Relaxed point defects in Ta7C6Sn2Na (R3m)

Each is one defect in a periodic cell, named by the atoms that it adds and removes. Nearby atoms may have rearranged, and its site needn't be the most stable one. Unless it was free, the lattice is the bulk crystal's, which may come from another functional.

One interstitial He atom (C42HeNa7Sn14Ta49), relaxed in r2SCAN with the lattice free:
113
Lattice="-7.9365 -2.7493 0 6.3492 -5.4986 0 -19.0476 3.6657 25.3677" pbc="T T T"
Ta -3.175 -5.499 0.011
Ta 0 -5.499 0.011
Ta 3.175 -5.499 0.011
Ta -7.936 -2.749 0.011
Ta -4.762 -2.749 0.011
Ta -1.587 -2.749 0.011
Ta 1.587 -2.749 0.011
C -1.587 -6.415 1.299
C 1.587 -6.415 1.299
C -6.349 -3.666 1.299
C -3.175 -3.665 1.299
C 0 -3.666 1.299
C 3.174 -3.666 1.299
C -1.587 -0.917 1.299
Ta -3.175 -7.331 2.556
Ta -4.762 -4.582 2.556
Ta -1.587 -4.582 2.556
Ta 1.587 -4.582 2.556
Ta -6.349 -1.833 2.556
Ta -3.174 -1.833 2.556
Ta 0 -1.833 2.556
C -6.349 -5.498 3.867
C -3.175 -5.499 3.867
C 0 -5.499 3.867
C -7.937 -2.749 3.867
C -4.762 -2.749 3.867
C -1.587 -2.75 3.867
C -3.175 0 3.867
Ta -4.762 -6.416 5.17
Ta -9.523 -3.666 5.17
Ta -6.349 -3.666 5.17
Ta -3.175 -3.665 5.17
Ta 0 -3.665 5.17
Ta -7.936 -0.916 5.17
Ta -4.762 -0.916 5.172
C -7.937 -4.582 6.446
C -4.762 -4.582 6.446
C -1.587 -4.582 6.446
C -12.697 -1.833 6.447
C -9.524 -1.833 6.446
C -6.35 -1.832 6.447
C -3.176 -1.834 6.447
Ta -6.349 -5.499 7.616
Ta -3.175 -5.499 7.617
Ta -11.109 -2.752 7.62
Ta -7.937 -2.749 7.616
Ta -4.765 -2.75 7.62
Ta -1.588 -2.75 7.616
Ta -6.348 0.003 7.62
Sn -12.698 -3.666 10.018
Sn -9.518 -3.67 10.016
Sn -6.356 -3.669 10.016
Sn -3.191 -3.668 10.008
Sn -14.285 -0.909 10.016
Sn -11.101 -0.929 10.008
Sn -7.931 -0.901 10.008
Na -9.66 -5.58 12.659
Na -11.092 -2.793 12.675
Na -14.258 -2.711 12.675
Na -4.809 -2.744 12.675
Na -7.939 -2.591 12.659
Na -12.56 -0.077 12.659
Na -9.524 0 12.671
He -7.937 -4.582 12.832
Sn -12.698 -3.666 15.37
Sn -9.527 -3.665 15.375
Sn -6.347 -3.663 15.375
Sn -17.466 -0.917 15.374
Sn -14.285 -0.919 15.375
Sn -11.108 -0.921 15.374
Sn -7.935 -0.911 15.374
Ta -14.287 -4.582 17.771
Ta -19.049 -1.833 17.771
Ta -15.873 -1.832 17.771
Ta -12.698 -1.832 17.771
Ta -9.523 -1.834 17.771
Ta -17.46 0.916 17.771
Ta -14.286 0.916 17.774
C -17.46 -2.749 18.941
C -14.286 -2.749 18.941
C -11.111 -2.75 18.941
C -7.936 -2.749 18.943
C -19.048 0 18.941
C -15.874 0 18.943
C -12.698 0 18.943
Ta -15.873 -3.666 20.22
Ta -12.698 -3.666 20.22
Ta -20.635 -0.916 20.22
Ta -17.46 -0.917 20.22
Ta -14.286 -0.917 20.22
Ta -11.111 -0.916 20.22
Ta -15.873 1.833 20.22
C -17.46 -4.582 21.522
C -19.048 -1.833 21.522
C -15.873 -1.833 21.522
C -12.698 -1.833 21.522
C -20.635 0.917 21.522
C -17.46 0.916 21.522
C -14.286 0.916 21.523
Ta -20.635 -2.75 22.833
Ta -17.46 -2.749 22.833
Ta -14.286 -2.749 22.833
Ta -22.222 0 22.833
Ta -19.048 0 22.833
Ta -15.873 0 22.833
Ta -17.461 2.749 22.833
C -19.048 -3.666 24.09
C -23.81 -0.916 24.09
C -20.635 -0.916 24.09
C -17.46 -0.916 24.09
C -14.286 -0.916 24.09
C -22.222 1.833 24.09
C -19.048 1.833 24.09
